Relaxed structures from a DFT study of the aqueous equilibrium [Sc(H2O)7]³⁺ + C2H6O7P2²⁻ ⇌ [Sc(C2H6O7P2)(H2O)5]⁺ + 2 H2O; ligand, in any protonation state: 1-hydroxyethane-1,1-diphosphonate

They can include metastable forms and fragments. Learned potentials proposed many of the starting structures.

A dissolved species (2 C, 16 H, 12 O, 2 P and 1 Sc atoms, charge +1, singlet), relaxed in B3LYP-D4 in a continuum of water:
33
pbc="F F F"
Sc 1.268 0.322 0.893
O 0.536 1.128 -0.834
P -0.555 0.981 -1.901
O 0.055 0.165 -3.137
O -1.161 2.245 -2.395
C -1.825 -0.167 -1.174
C -2.886 -0.557 -2.202
O -2.42 0.48 -0.035
P -0.919 -1.64 -0.528
O -0.174 -1.205 0.728
O -0.054 -2.177 -1.631
O -1.998 -2.746 -0.147
H -3.371 0.349 -2.597
H -3.65 -1.189 -1.728
H -2.442 -1.108 -3.041
O 1.385 -0.47 2.943
O 1.853 2.432 1.352
O -0.559 1.356 1.747
O 2.248 -1.162 -0.489
O 3.476 0.304 1.263
H 0.252 -0.766 -2.878
H -3.045 1.158 -0.343
H -2.535 -2.557 0.643
H 2.051 -0.156 3.576
H 0.585 -0.674 3.454
H 2.613 2.726 1.88
H 1.1 2.979 1.627
H -0.784 1.131 2.663
H -1.339 1.092 1.198
H 2.923 -0.817 -1.095
H 1.592 -1.642 -1.048
H 3.857 0.741 2.041
H 3.924 -0.555 1.196

A dissolved species (2 C, 18 H, 13 O, 2 P and 1 Sc atoms, charge +1, singlet), relaxed in B3LYP-D4 in a continuum of water:
36
pbc="F F F"
Sc 1.246 0.647 0.35
O -0.566 0.237 1.297
P -1.96 -0.365 1.149
O -1.974 -1.801 1.866
O -3.093 0.447 1.668
C -2.165 -0.759 -0.655
C -3.417 -1.592 -0.923
O -2.202 0.48 -1.388
P -0.622 -1.625 -1.173
O 0.486 -0.589 -1.219
O -0.402 -2.781 -0.239
O -0.862 -2.208 -2.639
H -3.356 -2.571 -0.428
H -4.306 -1.065 -0.544
H -3.535 -1.75 -2.005
O 2.736 0.731 2.03
O 3.16 -0.187 -0.632
O 0.764 2.455 1.743
O 1.624 -1.506 1.159
O 2.552 2.41 -0.323
O 0.019 1.988 -0.985
H -1.371 -2.425 1.399
H -3.046 0.931 -1.215
H -0.883 -1.544 -3.351
H 3.591 0.29 1.905
H 2.925 1.601 2.413
H 3.131 -1.156 -0.689
H 3.34 0.122 -1.535
H -0.186 2.5 1.933
H 1.019 3.33 1.41
H 1.537 -1.566 2.123
H 0.963 -2.138 0.792
H 3.515 2.311 -0.251
H 2.386 2.75 -1.217
H -0.211 2.863 -0.636
H -0.838 1.537 -1.19

A dissolved species (2 C, 14 H, 11 O, 2 P and 1 Sc atoms, charge +1, singlet), relaxed in B3LYP-D4 in a continuum of water:
30
pbc="F F F"
Sc -0.577 0.162 1.636
O 1.128 -0.325 0.591
P 1.638 0.364 -0.683
O 3.034 -0.277 -1.091
O 1.686 1.86 -0.572
C 0.52 -0.089 -2.094
C 1.047 -1.236 -2.954
O 0.367 1.069 -2.924
P -1.164 -0.528 -1.427
O -1.433 0.386 -0.218
O -1.327 -1.985 -1.128
O -2.161 -0.138 -2.606
H 0.318 -1.476 -3.742
H 1.993 -0.938 -3.428
H 1.219 -2.135 -2.349
O -2.206 0.89 2.847
O 0.476 -0.413 3.441
O 0.151 2.198 1.602
O -1.395 -1.833 1.537
H 3.797 0.02 -0.563
H 0.476 1.867 -2.376
H -1.988 0.736 -3.003
H -2.156 1.67 3.423
H -2.911 0.319 3.195
H 1.433 -0.574 3.471
H 0.194 -0.175 4.339
H 0.75 2.318 0.813
H -0.468 2.946 1.614
H -1.436 -2.133 0.586
H -1.006 -2.552 2.06

A dissolved species (2 C, 16 H, 12 O, 2 P and 1 Sc atoms, charge +1, singlet), relaxed in B3LYP-D4 in a continuum of water:
33
pbc="F F F"
Sc 1.118 0.456 1.029
O 0.676 1.091 -0.857
P -0.262 0.88 -2.052
O 0.423 -0.158 -3.057
O -0.659 2.102 -2.795
C -1.717 -0.061 -1.381
C -2.665 -0.495 -2.497
O -2.363 0.846 -0.472
P -1.032 -1.505 -0.444
O -0.443 -0.957 0.848
O -0.067 -2.245 -1.328
O -2.245 -2.48 -0.099
H -2.969 0.375 -3.097
H -3.564 -0.954 -2.059
H -2.188 -1.232 -3.157
O 1.633 -0.789 2.772
O 1.727 2.001 2.531
O -0.679 1.704 1.501
O 2.18 -1.244 -0.047
O 3.216 1.088 0.598
H 0.49 -1.056 -2.648
H -3.237 0.496 -0.228
H -2.847 -2.169 0.601
H 1.697 -0.418 3.666
H 1.268 -1.684 2.863
H 1.105 2.331 3.199
H 2.584 1.911 2.981
H -1.04 1.654 2.401
H -1.413 1.441 0.892
H 1.54 -1.786 -0.567
H 2.67 -1.867 0.513
H 3.448 2.031 0.585
H 3.614 0.695 -0.195

A dissolved species with 12 outer waters (2 C, 42 H, 25 O, 2 P and 1 Sc atoms, charge +1, singlet), relaxed in B3LYP-D4 in a continuum of water:
72
pbc="F F F"
Sc 0.35 0.036 0.992
O -1.604 0.123 1.561
P -3.026 -0.172 1.091
O -3.634 -1.327 2.012
O -3.936 1.017 1.118
C -2.926 -0.932 -0.605
C -4.249 -1.587 -1.007
O -2.55 0.083 -1.546
P -1.538 -2.161 -0.555
O -0.248 -1.357 -0.469
O -1.794 -3.104 0.584
O -1.537 -2.929 -1.942
H -4.486 -2.442 -0.36
H -5.072 -0.861 -0.941
H -4.176 -1.941 -2.045
O 1.406 0.23 2.929
O 2.375 -0.023 0.171
O 0.397 2.256 1.483
O 0.423 -2.012 1.953
O 2.572 2.653 -0.171
O -0.186 1.178 -0.929
H -3.134 -2.166 1.898
H -3.259 0.781 -1.608
H -1.369 -2.303 -2.728
H 2.246 -0.276 2.98
H 1.57 1.111 3.343
H 2.534 -0.527 -0.675
H 2.65 0.919 0.009
H -0.48 2.682 1.326
H 1.058 2.659 0.871
H 0.768 -2.249 2.849
H -0.355 -2.571 1.741
H 3.332 3.179 0.119
H 2.499 2.799 -1.152
H -0.3 2.16 -0.995
H -1.057 0.806 -1.219
O 2.146 -3.833 0.638
H 1.597 -3.135 1.055
H 3.057 -3.517 0.738
O 2.774 -1.383 -2.108
H 3.689 -1.537 -2.387
H 2.32 -2.269 -2.133
O 1.501 -3.764 -2.023
H 0.542 -3.615 -2.09
H 1.676 -3.867 -1.055
O -2.163 3.263 1.143
H -2.825 2.535 1.169
H -2.477 3.931 1.77
O -0.85 3.79 -1.228
H -0.167 4.453 -1.044
H -1.414 3.774 -0.422
O 1.06 0.422 -3.25
H 0.627 0.677 -2.4
H 1.741 -0.231 -2.965
O 1.889 -2.784 4.079
H 2.648 -2.371 3.619
H 1.815 -2.305 4.918
O 2.3 2.893 -2.87
H 3.145 2.966 -3.339
H 1.93 2.018 -3.138
O -1.254 -1.098 -3.797
H -1.865 -0.518 -3.299
H -0.385 -0.638 -3.708
O 3.653 -1.299 2.389
H 3.41 -0.931 1.513
H 4.536 -0.952 2.586
O 1.534 2.759 3.959
H 2.38 3.226 3.877
H 1.076 2.908 3.104
O -4.445 1.998 -1.415
H -4.422 1.825 -0.447
H -4.043 2.874 -1.524

A dissolved species with 12 outer waters (2 C, 40 H, 24 O, 2 P and 1 Sc atoms, charge +1, singlet), relaxed in B3LYP-D4 in a continuum of water:
69
pbc="F F F"
Sc 1.106 0.404 0.636
O 0.922 0.592 -1.432
P -0.025 0.463 -2.616
O 0.444 -0.762 -3.526
O -0.153 1.681 -3.473
C -1.666 -0.082 -1.94
C -2.61 -0.561 -3.045
O -2.21 1.058 -1.257
P -1.284 -1.427 -0.729
O -0.695 -0.755 0.51
O -0.382 -2.434 -1.394
O -2.659 -2.113 -0.336
H -2.715 0.216 -3.815
H -3.6 -0.766 -2.615
H -2.239 -1.48 -3.518
O 1.051 -0.525 2.583
O 1.708 1.968 2.149
O -0.381 2.059 0.458
O 1.919 -1.632 -0.048
O 3.212 0.806 0.312
H 0.406 -1.605 -3.021
H -3.021 0.794 -0.767
H -3.336 -1.45 0.013
H 1.565 -0.174 3.324
H 0.675 -1.411 2.848
H 0.951 2.351 2.637
H 2.254 2.705 1.786
H -0.712 2.381 1.331
H -1.164 1.766 -0.074
H 1.233 -2.028 -0.634
H 2.088 -2.343 0.619
H 3.509 1.748 0.377
H 3.653 0.373 -0.459
O -2.303 0.149 2.568
H -1.683 -0.237 1.904
H -2.386 -0.521 3.263
O 3.526 3.435 0.777
H 3.293 3.971 -0.031
H 4.315 3.843 1.164
O -1.998 -4.09 1.759
H -1.336 -3.624 2.316
H -2.341 -3.407 1.153
O 1.974 -3.886 1.487
H 1.338 -4.363 0.884
H 2.724 -4.483 1.632
O 4.01 -0.813 -1.699
H 3.338 -1.354 -1.231
H 4.849 -1.28 -1.571
O -4.083 -0.063 0.496
H -5.043 -0.023 0.626
H -3.657 0.099 1.373
O 0.235 3.871 -1.676
H 0.126 3.201 -2.385
H 0.071 3.36 -0.856
O 0.125 -2.926 3.183
H 0.196 -3.167 4.12
H 0.859 -3.405 2.719
O -0.913 2.476 3.066
H -1.473 1.662 3.069
H -1.458 3.187 3.434
O 0.004 -4.858 -0.073
H -0.107 -4.061 -0.639
H -0.726 -4.759 0.579
O 2.774 4.769 -1.427
H 1.851 4.431 -1.58
H 3.283 4.481 -2.199
O -2.492 3.079 -4.018
H -3.056 2.929 -3.246
H -1.681 2.56 -3.823
